Relaxed point defects in HgCdO2 (P4122)

Each is one defect in a periodic cell, named by the atoms that it adds and removes. Nearby atoms may have rearranged, and its site needn't be the most stable one. Unless it was free, the lattice is the bulk crystal's, which may come from another functional.

One interstitial Cd atom (Cd33Hg32O64, charge +2), loosely relaxed in r2SCAN:
129
Lattice="7.1818 7.1818 0 -7.1818 7.1818 0 0 0 22.3564" pbc="T T T"
Hg -0.012 3.756 0.027
Hg 3.665 4.591 0.018
Hg 0.035 11.009 0.043
Hg 3.574 8.106 0.065
Hg 6.954 7.405 0.176
Cd -4.611 8.814 0.932
O -2.566 8.181 1.281
O -2.165 4.527 1.451
O -2.181 11.746 1.531
O 1.329 3.473 1.566
O 1.352 7.281 1.634
O 4.9 8.139 1.594
O 1.38 10.944 1.569
O -6.155 7.474 1.789
Cd -2.216 6.453 2.612
Cd -2.367 9.902 2.74
Cd -2.594 2.842 2.788
Cd 1.353 5.394 2.828
Cd 4.942 6.348 2.887
Cd 1.132 9.116 2.854
Cd 1.345 12.692 2.908
Cd 0.842 1.991 3.318
O -0.528 5.78 3.894
O -3.937 5.88 3.916
O -4.262 9.482 3.9
O 3.133 5.801 4.026
O -0.705 9.358 4.022
O 2.902 9.453 4.068
O -0.483 12.973 4.097
O -1.041 2.211 4.235
Hg -4.014 7.12 5.529
Hg -0.453 7.05 5.498
Hg 2.944 3.524 5.555
Hg 3.067 7.121 5.584
Hg -0.641 10.649 5.611
Hg 2.883 10.731 5.647
Hg 6.748 7.053 5.7
Hg -0.841 3.546 5.757
O -0.442 8.382 7.038
O 2.95 4.836 7.101
O -4.256 4.924 7.13
O -4.042 8.455 7.057
O 3.117 8.466 7.103
O -0.638 11.997 7.127
O -0.425 1.257 7.177
O -0.669 4.955 7.185
Cd -2.222 8.425 8.324
Cd 1.167 4.816 8.399
Cd 4.736 4.811 8.395
Cd -2.483 4.879 8.449
Cd -5.774 8.392 8.415
Cd 1.318 8.377 8.371
Cd 4.917 8.413 8.392
Cd 1.14 11.977 8.429
O -2.295 3.038 9.626
O 1.331 3.017 9.645
O 4.906 6.604 9.632
O -2.274 10.185 9.625
O 1.297 10.157 9.641
O -5.844 6.589 9.663
O 1.33 6.6 9.655
O -2.265 6.682 9.653
Hg 0.001 3.018 11.18
Hg 0.001 6.632 11.191
Hg 3.592 6.637 11.182
Hg -3.584 6.716 11.194
Hg -3.586 10.178 11.179
Hg -0.014 10.158 11.192
Hg 3.581 10.224 11.181
Hg 0.005 13.808 11.194
O 2.291 3.046 12.74
O -1.327 3.059 12.719
O -1.325 6.632 12.733
O 5.855 6.625 12.729
O -4.902 6.7 12.739
O 2.289 6.656 12.744
O -1.326 10.213 12.742
O 2.288 10.286 12.745
Cd -1.146 4.845 13.974
Cd -4.681 4.912 13.966
Cd 2.454 4.852 13.969
Cd -1.399 8.421 13.994
Cd 5.811 8.437 13.95
Cd -4.939 8.465 14.032
Cd 2.25 8.472 13.964
Cd -1.142 12.016 13.972
O 0.651 4.84 15.247
O 0.439 8.486 15.229
O 0.677 12.128 15.223
O 0.415 1.291 15.259
O 4.247 4.938 15.262
O -2.916 5.01 15.304
O -3.145 8.506 15.337
O 4.046 8.594 15.272
Hg 0.471 7.094 16.699
Hg 0.8 10.732 16.676
Hg 0.675 3.487 16.759
Hg -2.866 3.632 16.775
Hg -6.816 7.118 16.765
Hg 4.043 7.229 16.775
Hg -2.921 10.82 16.813
Hg -3.151 7.273 16.944
O 0.944 9.407 18.222
O 0.54 5.775 18.26
O 3.954 5.921 18.337
O 0.753 2.21 18.366
O 4.328 9.536 18.35
O 0.339 13.03 18.367
O -2.902 9.601 18.466
O -3.213 6.177 18.668
Cd -0.879 9.475 19.323
Cd -1.275 5.457 19.378
Cd -1.071 1.983 19.562
Cd 2.43 2.837 19.61
Cd 2.197 6.376 19.58
Cd 2.585 9.936 19.612
Cd -1.48 12.789 19.593
Cd -5.203 6.337 19.681
O -0.853 7.472 20.59
O -1.312 3.833 20.822
O 2.247 4.58 20.927
O 5.802 7.422 20.871
O 2.247 8.138 20.886
O -1.321 10.986 20.869
O 2.21 11.69 20.882
Hg -2.822 7.811 21.059
O -4.852 8.194 21.072
Hg -3.572 4.53 22.35
Hg 0.208 7.393 22.35

One interstitial Cd atom (Cd33Hg32O64, charge +1, atomic moments summing to 0.7 μB), loosely relaxed in r2SCAN:
129
Lattice="7.1818 7.1818 0 -7.1818 7.1818 0 0 0 22.3564" pbc="T T T"
Hg -0.047 3.734 0.026
Hg 3.665 4.609 0.014
Hg 0.038 10.975 0.044
Hg 3.598 8.12 0.064
Hg 6.959 7.343 0.166
Cd -4.625 8.817 0.906
O -2.566 8.18 1.271
O -2.161 4.53 1.441
O -2.16 11.764 1.521
O 1.319 3.46 1.564
O 1.401 7.258 1.632
O 4.933 8.166 1.594
O 1.406 10.911 1.563
O -6.135 7.437 1.779
Cd -2.173 6.457 2.59
Cd -2.39 9.912 2.708
Cd -2.601 2.861 2.783
Cd 1.397 5.368 2.814
Cd 1.129 9.085 2.833
Cd 4.984 6.365 2.866
Cd 1.388 12.668 2.881
Cd 0.836 1.954 3.284
O -0.486 5.787 3.889
O -3.895 5.866 3.907
O -4.267 9.491 3.906
O 3.18 5.812 4.019
O -0.718 9.36 3.992
O 2.894 9.463 4.062
O -0.437 12.986 4.087
O -1.04 2.217 4.23
Hg 2.935 3.544 5.548
Hg -3.985 7.131 5.499
Hg -0.41 7.064 5.484
Hg 3.115 7.141 5.568
Hg -0.658 10.66 5.57
Hg 2.866 10.747 5.633
Hg -0.84 3.565 5.736
Hg 6.788 7.066 5.686
O -0.401 8.402 7.027
O -4.005 8.459 7.043
O -4.279 4.939 7.124
O 2.931 4.857 7.101
O 3.157 8.48 7.1
O -0.658 11.997 7.107
O -0.385 1.265 7.174
O -0.679 4.973 7.173
Cd -2.185 8.443 8.305
Cd 1.148 4.816 8.393
Cd 4.722 4.828 8.38
Cd -2.501 4.901 8.43
Cd -5.732 8.39 8.402
Cd 1.357 8.377 8.359
Cd 4.957 8.432 8.383
Cd 1.114 11.977 8.413
O 1.328 3.014 9.642
O -2.298 3.062 9.619
O 4.908 6.62 9.629
O -2.267 6.701 9.647
O -2.278 10.2 9.618
O 1.293 10.159 9.637
O -5.843 6.586 9.656
O 1.328 6.602 9.656
Hg 0.002 3.011 11.182
Hg 0.002 6.64 11.197
Hg -3.582 6.737 11.197
Hg 3.597 6.655 11.185
Hg -3.584 10.186 11.181
Hg -0.013 10.159 11.194
Hg 3.581 10.242 11.18
Hg 0.011 13.815 11.194
O -1.327 3.062 12.721
O 2.297 3.062 12.747
O -1.324 6.634 12.741
O 5.862 6.63 12.731
O -4.898 6.72 12.747
O -1.323 10.219 12.748
O 2.287 10.308 12.749
O 2.296 6.672 12.752
Cd -1.124 4.846 13.992
Cd -4.668 4.931 13.986
Cd 2.477 4.868 13.99
Cd -1.445 8.426 14.01
Cd 5.769 8.44 13.966
Cd 2.203 8.492 13.977
Cd -1.121 12.022 13.988
Cd -4.982 8.483 14.055
O 0.396 8.494 15.235
O 0.691 12.138 15.239
O 0.371 1.296 15.272
O 0.672 4.834 15.257
O 4.27 4.949 15.271
O -2.899 5.021 15.312
O 4.004 8.598 15.278
O -3.185 8.522 15.351
Hg 0.433 7.098 16.708
Hg 0.8 10.742 16.703
Hg 0.689 3.49 16.792
Hg -2.853 3.634 16.784
Hg -6.864 7.12 16.783
Hg 4.005 7.241 16.798
Hg -2.904 10.835 16.835
Hg -3.191 7.28 16.962
O 0.955 9.401 18.232
O 0.5 5.77 18.259
O 3.909 5.92 18.349
O 0.76 2.198 18.388
O 4.335 9.529 18.351
O 0.299 13.013 18.368
O -2.887 9.604 18.477
O -3.258 6.145 18.66
Cd -1.317 5.417 19.39
Cd -0.868 9.398 19.36
Cd -1.07 1.928 19.581
Cd 2.445 2.825 19.642
Cd 2.147 6.384 19.599
Cd 2.598 9.958 19.624
Cd -1.52 12.726 19.601
Cd -5.248 6.357 19.695
O -0.841 7.404 20.59
O -1.365 3.781 20.819
O 2.222 4.586 20.938
O 5.777 7.359 20.871
O 2.253 8.156 20.893
O -1.335 10.934 20.878
O 2.175 11.701 20.889
Hg -2.827 7.759 21.104
O -4.882 8.188 21.07
Hg -3.587 4.549 22.347
Hg 0.247 7.342 22.341

O in place of one Hg atom (Cd32Hg31O65, charge +2), loosely relaxed in r2SCAN:
128
Lattice="7.1818 7.1818 0 -7.1818 7.1818 0 0 0 22.3564" pbc="T T T"
Hg -3.597 3.97 0.001
Hg 3.494 7.599 0.015
Hg -0.033 7.927 0.05
Hg 0.002 11.411 0.032
O 7.085 7.266 0.368
O -6.246 7.744 1.207
O -2.264 3.96 1.534
O 1.328 4.174 1.479
O -2.389 7.576 1.53
O -2.275 11.127 1.529
O 4.725 7.578 1.592
O 1.314 7.788 1.555
O 1.345 11.329 1.551
Cd 0.98 2.433 2.698
Cd 4.861 5.741 2.782
Cd -2.295 5.763 2.775
Cd -5.907 5.96 2.757
Cd 1.302 5.967 2.78
Cd -2.529 9.354 2.808
Cd 4.651 9.379 2.817
Cd 1.1 9.564 2.853
O -4.417 9.354 3.944
O -0.698 2.174 4.035
O -0.501 5.784 4.03
O -4.132 5.869 3.993
O -0.504 13.023 4.002
O 3.069 5.772 4.063
O -0.725 9.383 4.054
O 2.888 9.394 4.112
Hg 2.843 3.505 5.504
Hg -0.666 3.516 5.575
Hg -0.518 7.112 5.576
Hg 3.081 7.113 5.598
Hg 6.666 7.135 5.575
Hg -4.112 7.16 5.563
Hg -0.695 10.716 5.586
Hg 2.936 10.743 5.623
O -0.492 1.289 7.106
O 2.926 4.826 7.052
O -4.228 4.936 7.11
O -0.647 4.865 7.091
O -4.081 8.501 7.087
O -0.499 8.455 7.1
O 3.096 8.462 7.117
O -0.654 12.07 7.091
Cd 4.712 4.824 8.337
Cd -2.43 4.846 8.38
Cd 1.153 4.842 8.358
Cd -5.868 8.447 8.374
Cd -2.287 8.433 8.376
Cd 1.296 8.435 8.383
Cd 4.902 8.421 8.387
Cd 1.14 12.038 8.364
O -2.289 3.044 9.625
O 1.306 3.057 9.629
O -5.883 6.642 9.62
O -2.28 6.634 9.633
O 1.306 6.622 9.623
O 4.893 6.599 9.61
O -2.293 10.232 9.621
O 1.282 10.243 9.617
Hg -0.006 3.063 11.179
Hg 3.588 6.622 11.167
Hg -3.601 6.654 11.174
Hg 0 6.653 11.181
Hg -3.598 10.241 11.178
Hg 3.575 10.225 11.169
Hg -0.023 10.269 11.176
Hg -0.013 13.84 11.172
O -1.319 3.07 12.727
O 2.29 3.059 12.741
O -4.923 6.703 12.714
O -1.304 6.715 12.738
O 2.29 6.672 12.727
O 5.87 6.702 12.732
O 2.262 10.206 12.717
O -1.319 10.287 12.741
Cd 2.095 12.047 13.898
Cd -1.025 1.299 13.994
Cd -1.426 4.891 13.953
Cd 2.175 4.873 13.974
Cd 2.588 8.444 13.994
Cd -4.6 8.459 13.999
Cd -1.031 8.505 13.995
Cd -1.452 12.094 13.993
O 0.38 4.919 15.242
O -3.266 4.951 15.156
O 0.774 8.552 15.248
O 0.77 1.378 15.264
O 3.956 4.993 15.292
O -2.827 8.549 15.292
O 4.366 8.527 15.285
O 0.37 12.145 15.256
Hg -3.324 3.593 16.657
Hg 0.837 7.185 16.742
Hg 0.348 3.587 16.775
Hg -6.345 7.201 16.762
Hg -2.731 7.151 16.758
Hg -3.259 10.804 16.779
Hg 0.348 10.792 16.773
Hg 4.483 7.272 16.877
O -2.545 5.754 18.237
O 0.891 5.873 18.294
O -3.309 9.496 18.323
O 0.231 9.472 18.319
O 3.852 9.535 18.293
O 0.925 13.076 18.311
O 0.195 2.285 18.367
O 4.647 6.101 18.527
Cd -1.592 3.041 19.353
Cd -4.372 5.652 19.439
Cd 2.73 5.747 19.513
Cd 2.033 2.171 19.577
Cd -0.838 6.357 19.552
Cd 2.026 9.349 19.554
Cd -1.556 9.853 19.587
Cd -0.697 13.383 19.712
O -4.719 7.483 20.608
O 2.28 4.009 20.782
O -1.357 4.56 20.82
O 2.277 7.545 20.77
O -1.32 8.042 20.848
O 2.303 11.17 20.782
O -1.317 11.637 20.861
O -0.097 0.666 21.525
Hg 3.587 3.965 22.339
Hg 0.001 4.305 22.304
Hg -3.585 7.558 22.26

O in place of one Hg atom (Cd32Hg31O65, charge -2), loosely relaxed in r2SCAN:
128
Lattice="7.1818 7.1818 0 -7.1818 7.1818 0 0 0 22.3564" pbc="T T T"
Hg -3.788 4.046 0.044
Hg -0.205 4.345 0.014
Hg -0.179 11.61 -0.001
Hg 3.384 3.966 0.062
Hg -3.003 7.405 0.076
O -2.496 3.929 1.609
O 1.035 4.321 1.62
O 5.093 7.518 1.643
O 1.645 7.98 1.623
O -2.529 11.047 1.643
O 1.053 11.553 1.616
O -1.802 7.515 1.718
O -4.832 8.127 1.844
Cd -5.452 6.226 2.624
Cd 0.975 2.361 2.708
Cd 5.29 5.613 2.779
Cd 1.658 6.079 2.769
Cd -2.944 9.121 2.803
Cd 4.42 9.233 2.783
Cd 0.805 9.674 2.785
Cd -1.889 5.633 2.851
O -0.857 2.3 3.948
O 3.45 5.944 4.032
O -0.998 9.489 4.012
O -0.072 13.104 3.969
O -3.741 5.853 4.079
O -0.099 5.854 4.122
O 2.645 9.478 4.054
O -4.579 9.531 4.282
Hg -0.833 3.598 5.504
Hg 6.949 7.233 5.502
Hg -0.938 10.804 5.541
Hg 2.728 10.87 5.522
Hg -3.807 7.236 5.565
Hg -0.253 7.23 5.592
Hg 3.386 7.279 5.556
Hg 2.709 3.747 5.694
O -0.265 1.35 7.079
O -0.869 4.894 7.084
O -4.488 5.007 7.084
O -0.258 8.58 7.12
O 3.347 8.593 7.117
O -0.888 12.135 7.081
O 2.716 5.159 7.167
O -3.839 8.531 7.15
Cd -2.69 4.958 8.31
Cd -5.638 8.397 8.348
Cd 0.895 12.009 8.334
Cd 0.892 4.857 8.368
Cd 4.52 5.009 8.376
Cd 1.576 8.429 8.362
Cd -2.025 8.564 8.389
Cd 5.17 8.579 8.365
O 1.251 3.033 9.574
O -2.328 3.187 9.603
O -5.94 6.604 9.61
O 1.254 6.643 9.621
O -2.315 6.722 9.591
O 4.87 6.787 9.634
O 1.251 10.229 9.602
O -2.323 10.376 9.608
Hg -0.019 2.958 11.158
Hg -3.61 6.743 11.156
Hg -0.033 6.672 11.191
Hg 3.57 6.777 11.195
Hg -0.022 10.139 11.186
Hg 3.565 10.25 11.169
Hg -3.613 10.271 11.175
Hg -0.032 13.8 11.198
O -1.305 2.991 12.729
O 2.263 3.112 12.731
O -1.34 6.585 12.743
O -4.905 6.687 12.72
O 2.264 6.677 12.747
O 2.264 10.264 12.731
O 5.85 6.548 12.764
O -1.318 10.148 12.751
Cd -1.005 4.788 13.992
Cd -4.602 4.897 13.98
Cd 2.596 4.903 14.014
Cd -1.577 8.367 14.034
Cd 5.623 8.38 13.989
Cd -5.158 8.494 13.979
Cd 1.983 8.486 14.004
Cd -1.044 11.937 14.039
O 0.253 1.352 15.237
O -2.812 4.853 15.221
O 0.779 4.964 15.239
O 3.827 8.446 15.217
O 0.783 12.078 15.212
O 4.349 4.791 15.305
O -3.369 8.452 15.264
O 0.232 8.475 15.288
Hg -2.863 3.552 16.802
Hg 0.791 3.636 16.781
Hg -3.474 7.079 16.773
Hg 3.771 7.111 16.751
Hg -6.948 7.182 16.774
Hg 0.784 10.808 16.813
Hg 0.206 7.198 16.887
Hg -2.925 10.675 16.9
O -3.578 5.673 18.217
O 0.113 12.937 18.2
O 0.769 2.295 18.277
O 3.707 5.762 18.26
O 4.365 9.387 18.327
O 0.733 9.481 18.345
O 0.069 5.859 18.407
O -2.946 9.36 18.448
Cd 5.497 6.12 19.5
Cd -0.999 2.563 19.563
Cd 1.909 5.711 19.608
Cd -1.867 6.185 19.634
Cd 2.547 9.377 19.587
Cd -1.099 9.683 19.621
Cd -5.37 5.87 19.696
Cd -4.819 9.09 19.799
O -3.739 7.252 20.555
O 6.42 7.805 20.584
O 2.828 7.462 20.665
O -6.468 7.598 20.736
O -0.726 7.829 20.718
O 2.103 3.896 20.835
O -1.487 4.296 20.797
O 2.093 11.145 20.837
O -1.466 11.515 20.791
Hg 4.002 7.459 22.316
Hg 0.449 7.868 22.342

O in place of one Hg atom (Cd32Hg31O65, charge +1, atomic moments summing to 0.9 μB), loosely relaxed in r2SCAN:
128
Lattice="7.1818 7.1818 0 -7.1818 7.1818 0 0 0 22.3564" pbc="T T T"
Hg -3.606 3.941 0.009
Hg 3.441 7.571 0.005
Hg -0.033 7.961 0.036
Hg -0.008 11.42 0.011
O 0.008 0.075 0.313
O -6.187 7.763 1.187
O -2.277 3.919 1.546
O 1.305 4.208 1.464
O -2.349 7.573 1.513
O -2.291 11.108 1.538
O 1.332 11.345 1.536
O 4.702 7.574 1.57
O 1.283 7.846 1.573
Cd 0.86 2.469 2.68
Cd -5.795 5.988 2.74
Cd -2.186 5.749 2.752
Cd 4.95 5.75 2.758
Cd 1.407 6.003 2.774
Cd -2.626 9.327 2.802
Cd 4.523 9.334 2.824
Cd 0.99 9.611 2.86
O -4.519 9.367 3.919
O -0.809 2.191 4.032
O -0.406 5.802 4.018
O -4.024 5.876 3.97
O -0.41 13.052 3.969
O 3.16 5.787 4.055
O -0.825 9.399 4.057
O 2.769 9.4 4.122
Hg 2.754 3.497 5.494
Hg -0.751 3.517 5.584
Hg -0.446 7.112 5.581
Hg 3.156 7.098 5.617
Hg 6.74 7.143 5.562
Hg -4.03 7.15 5.557
Hg -0.783 10.717 5.597
Hg 2.852 10.73 5.646
O -0.43 1.265 7.127
O 2.843 4.801 7.06
O -4.298 4.922 7.133
O -0.721 4.859 7.108
O -0.438 8.446 7.12
O -4.014 8.471 7.101
O -0.731 12.071 7.102
O 3.161 8.431 7.155
Cd 4.629 4.79 8.332
Cd -2.502 4.821 8.394
Cd 1.08 4.839 8.365
Cd -5.792 8.436 8.382
Cd -2.219 8.402 8.39
Cd 1.361 8.429 8.404
Cd 4.977 8.376 8.409
Cd 1.062 12.042 8.371
O -2.299 3.013 9.631
O 1.298 3.051 9.635
O 4.872 6.543 9.627
O -5.899 6.628 9.642
O 1.288 6.605 9.642
O -2.309 10.207 9.628
O 1.262 10.245 9.625
O -2.289 6.598 9.656
Hg -0.009 3.077 11.185
Hg -3.608 6.641 11.196
Hg 3.579 6.577 11.19
Hg -0.004 6.657 11.208
Hg -3.601 10.234 11.193
Hg 3.572 10.208 11.178
Hg -0.031 10.283 11.191
Hg -0.022 13.851 11.198
O 2.275 10.199 12.737
O -1.3 3.098 12.751
O 2.307 3.051 12.773
O -4.911 6.711 12.751
O -1.282 6.748 12.784
O 2.306 6.66 12.768
O 5.879 6.75 12.774
O -1.301 10.304 12.779
Cd 1.998 12.043 13.898
Cd -0.924 1.348 14.018
Cd -1.509 4.919 13.971
Cd 2.058 4.857 13.996
Cd 2.692 8.444 13.995
Cd -4.514 8.465 14.017
Cd -0.933 8.537 14.023
Cd -1.542 12.127 13.998
O -3.355 4.991 15.139
O 0.86 1.409 15.291
O 0.287 4.897 15.281
O 3.869 5.007 15.281
O -2.744 8.574 15.303
O 0.881 8.56 15.25
O 4.451 8.574 15.292
O 0.289 12.139 15.258
Hg -3.416 3.616 16.622
Hg -2.658 7.148 16.746
Hg -6.272 7.186 16.746
Hg 0.923 7.165 16.715
Hg 0.288 3.565 16.825
Hg -3.331 10.803 16.755
Hg 0.281 10.773 16.767
Hg 4.541 7.3 16.875
O -2.461 5.741 18.211
O 0.958 5.858 18.265
O -3.375 9.516 18.313
O 0.167 9.46 18.317
O 3.773 9.578 18.266
O 1.003 13.051 18.282
O 0.115 2.289 18.439
O 4.693 6.094 18.496
Cd -1.706 3.17 19.306
Cd -4.288 5.611 19.419
Cd 2.795 5.698 19.489
Cd -0.752 6.387 19.508
Cd 1.956 9.315 19.548
Cd 1.984 2.116 19.603
Cd -1.631 9.869 19.566
Cd -0.627 13.348 19.653
O -4.645 7.438 20.559
O 2.257 7.496 20.722
O 2.306 3.983 20.758
O -1.358 4.637 20.794
O -1.262 8.059 20.786
O 2.337 11.139 20.752
O -1.309 11.647 20.822
O -0.099 0.716 21.542
Hg -3.506 7.532 22.208
Hg 3.571 3.955 22.348
Hg -0.011 4.356 22.281

O in place of one Hg atom (Cd32Hg31O65, charge -1, atomic moments summing to 0.9 μB), loosely relaxed in r2SCAN:
128
Lattice="7.1818 7.1818 0 -7.1818 7.1818 0 0 0 22.3564" pbc="T T T"
Hg -3.185 7.41 0.036
Hg 3.823 7.443 0.021
Hg 0.299 7.886 0.012
Hg -0.195 11.611 0.031
Hg -3.807 4.003 0.065
Hg 3.36 3.958 0.067
Hg -0.228 4.43 0.069
O -2.473 3.912 1.595
O 1.09 4.369 1.602
O -1.902 7.472 1.633
O 5.001 7.481 1.638
O 1.568 7.996 1.594
O -2.51 11.032 1.61
O 1.094 11.592 1.594
O -4.866 8.158 1.783
Cd -5.512 6.289 2.638
Cd 1.015 2.428 2.714
Cd 5.22 5.592 2.805
Cd 1.603 6.141 2.801
Cd -2.914 9.113 2.783
Cd 4.477 9.24 2.814
Cd 0.854 9.738 2.799
Cd -1.974 5.644 2.859
O -0.81 2.316 3.948
O -0.126 13.112 3.947
O 3.392 5.923 4.049
O -0.976 9.501 3.982
O 2.677 9.475 4.05
O -3.813 5.865 4.074
O -0.172 5.862 4.103
O -4.536 9.516 4.258
Hg -0.792 3.599 5.523
Hg 6.91 7.219 5.501
Hg -0.912 10.789 5.54
Hg 2.763 10.846 5.543
Hg -3.85 7.223 5.584
Hg -0.303 7.223 5.593
Hg 3.351 7.252 5.578
Hg 2.75 3.713 5.696
O -0.299 1.329 7.079
O -0.822 4.89 7.102
O -4.43 4.976 7.104
O -0.299 8.568 7.119
O 3.313 8.575 7.125
O -0.845 12.113 7.084
O 2.765 5.109 7.179
O -3.872 8.519 7.162
Cd -2.636 4.917 8.339
Cd 0.943 12.016 8.339
Cd 0.944 4.859 8.386
Cd 4.57 4.956 8.389
Cd -5.677 8.406 8.353
Cd 1.532 8.436 8.361
Cd -2.06 8.521 8.398
Cd 5.134 8.532 8.365
O 1.262 3.033 9.599
O -2.315 3.135 9.624
O -5.929 6.611 9.618
O -2.305 6.689 9.616
O 1.26 6.653 9.634
O 4.881 6.743 9.644
O 1.261 10.233 9.611
O -2.309 10.328 9.631
Hg -0.023 2.964 11.168
Hg -3.616 6.715 11.166
Hg -0.036 6.679 11.195
Hg 3.565 6.747 11.19
Hg -3.613 10.236 11.183
Hg -0.021 10.151 11.185
Hg 3.563 10.215 11.176
Hg -0.035 13.824 11.191
O -4.902 6.655 12.738
O 2.269 10.245 12.746
O -1.289 3.007 12.755
O 2.279 3.084 12.752
O -1.324 6.594 12.766
O 5.865 6.584 12.773
O 2.272 6.654 12.754
O -1.293 10.177 12.772
Cd -0.937 4.805 13.996
Cd -4.539 4.867 13.976
Cd 2.655 4.878 13.994
Cd -1.595 8.388 14.021
Cd 5.6 8.401 13.999
Cd -5.193 8.462 13.973
Cd 1.959 8.458 13.993
Cd -0.962 11.977 14.014
O -2.754 4.852 15.233
O 3.8 8.474 15.234
O 0.843 12.104 15.245
O 0.235 1.333 15.277
O 4.419 4.849 15.284
O 0.85 4.924 15.26
O -3.389 8.462 15.26
O 0.216 8.454 15.303
Hg -3.466 7.053 16.729
Hg 3.721 7.111 16.734
Hg -2.767 3.533 16.794
Hg 0.885 3.579 16.775
Hg -6.966 7.165 16.806
Hg -2.788 10.682 16.816
Hg 0.866 10.767 16.775
Hg 0.166 7.145 16.874
O -3.55 5.65 18.186
O 3.616 5.76 18.243
O 0.865 2.275 18.33
O 0.864 9.439 18.306
O 4.516 9.39 18.348
O 0.095 12.978 18.303
O -0.004 5.819 18.413
O -2.73 9.371 18.36
Cd -0.875 2.839 19.512
Cd 5.383 6.014 19.477
Cd 1.828 5.736 19.618
Cd -5.325 5.765 19.637
Cd -1.92 6.264 19.632
Cd 2.676 9.37 19.567
Cd -0.912 9.738 19.59
Cd -4.548 9.255 19.669
O -3.93 7.298 20.483
O 6.33 7.868 20.478
O 2.7 7.472 20.698
O 0.421 0.436 20.795
O 2.107 3.901 20.806
O -1.51 4.394 20.846
O -0.908 7.899 20.759
O 2.098 11.098 20.83
O -1.457 11.498 20.8

O in place of one Cd atom (Cd31Hg32O65, charge -1, atomic moments summing to 0.9 μB), loosely relaxed in r2SCAN:
128
Lattice="7.1818 7.1818 0 -7.1818 7.1818 0 0 0 22.3564" pbc="T T T"
Hg -3.617 4.069 0.033
Hg -0.054 4.173 0.006
Hg -3.627 7.667 0.025
Hg -0.041 7.709 0.039
Hg 3.538 7.706 0.004
Hg -0.031 11.308 -0.001
O -2.345 11.158 1.537
O 1.291 11.268 1.538
O -2.32 4.013 1.602
O 1.237 4.143 1.568
O -2.341 7.668 1.597
O 1.268 7.746 1.59
O 4.848 7.718 1.559
O -5.933 7.755 1.554
Cd 5.008 5.824 2.691
Cd -5.657 5.919 2.739
Cd 0.862 2.349 2.798
Cd -2.107 5.839 2.812
Cd 1.483 5.928 2.833
Cd 0.912 9.527 2.846
Cd -2.668 9.429 2.895
Cd 4.502 9.432 2.894
O -0.354 12.871 3.879
O -4.524 9.527 4.019
O -0.333 5.794 4.081
O -3.938 5.851 4.056
O 3.282 5.949 4.052
O -0.846 9.362 4.109
O 2.705 9.488 4.12
O -0.857 2.204 4.165
Hg 6.688 6.995 5.434
Hg -3.699 7.338 5.458
Hg -0.731 3.616 5.628
Hg 2.762 3.642 5.603
Hg -0.262 7.167 5.604
Hg 3.325 7.248 5.631
Hg 2.777 10.885 5.597
Hg -0.776 10.673 5.683
O -3.312 8.839 6.722
O -0.4 1.074 7.14
O -4.301 5.05 7.103
O 2.877 5.036 7.088
O -0.187 8.503 7.125
O -0.751 12.125 7.118
O -0.698 4.924 7.165
O 3.436 8.601 7.153
O 0.773 0.926 7.788
Cd -2.59 11.694 8.345
Cd 1.058 12.52 8.342
Cd -2.557 4.667 8.364
Cd 1.102 5.21 8.41
Cd -2.064 8.223 8.362
Cd 1.581 8.863 8.355
Cd 4.962 8.192 8.669
O 4.937 6.29 9.64
O -2.206 6.44 9.617
O 1.382 7.074 9.617
O 1.407 10.652 9.564
O -2.171 2.929 9.653
O -2.167 10.011 9.655
O -5.763 6.78 9.877
O 1.687 3.982 10.077
Hg 3.536 6.309 11.125
Hg -3.582 6.448 11.129
Hg 0.07 10.548 11.095
Hg 0.048 6.991 11.15
Hg -3.552 9.954 11.158
Hg 3.687 10.057 11.202
Hg 0.177 3.587 11.326
Hg 0.027 14.024 11.302
O -1.319 3.323 12.704
O 2.237 6.362 12.696
O -1.28 6.948 12.703
O 2.307 9.945 12.685
O -1.222 10.523 12.683
O 2.353 2.713 12.761
O -4.831 6.361 12.75
O 5.783 6.94 12.753
Cd 2.223 4.544 13.917
Cd -1.388 5.163 13.938
Cd 2.456 8.135 13.925
Cd -1.122 8.76 13.943
Cd 2.211 11.723 13.94
Cd -1.142 1.572 13.978
Cd -4.697 8.12 14.003
Cd -1.379 12.311 13.954
O 0.666 1.298 15.213
O -3.169 4.896 15.201
O 0.444 4.883 15.18
O 4.009 4.89 15.2
O -2.893 8.489 15.233
O 0.688 8.518 15.202
O 4.218 8.496 15.211
O 0.446 12.073 15.207
Hg -3.127 3.572 16.738
Hg 0.416 3.578 16.735
Hg -6.589 7.158 16.749
Hg 0.608 7.178 16.721
Hg 4.218 7.169 16.743
Hg -3.128 10.75 16.74
Hg -2.914 7.163 16.764
Hg 0.415 10.758 16.755
O 0.408 2.27 18.3
O -2.993 5.837 18.302
O 4.177 5.844 18.288
O 0.583 5.856 18.271
O -3.162 9.441 18.304
O 0.407 9.441 18.31
O 4.017 9.44 18.296
O 0.587 13.024 18.303
Cd 2.205 2.285 19.545
Cd -1.197 5.924 19.546
Cd 2.373 5.884 19.537
Cd 2.208 9.48 19.549
Cd -1.218 13.089 19.545
Cd -1.389 2.332 19.566
Cd -4.795 5.878 19.554
Cd -1.39 9.493 19.579
O -1.365 4.145 20.815
O 2.215 4.098 20.798
O -4.927 7.679 20.815
O -1.349 7.699 20.839
O 2.227 7.68 20.808
O 5.818 7.705 20.806
O -1.36 11.314 20.819
O 2.266 11.277 20.821
Hg 3.527 4.044 22.347
Hg -0.05 0.529 22.353
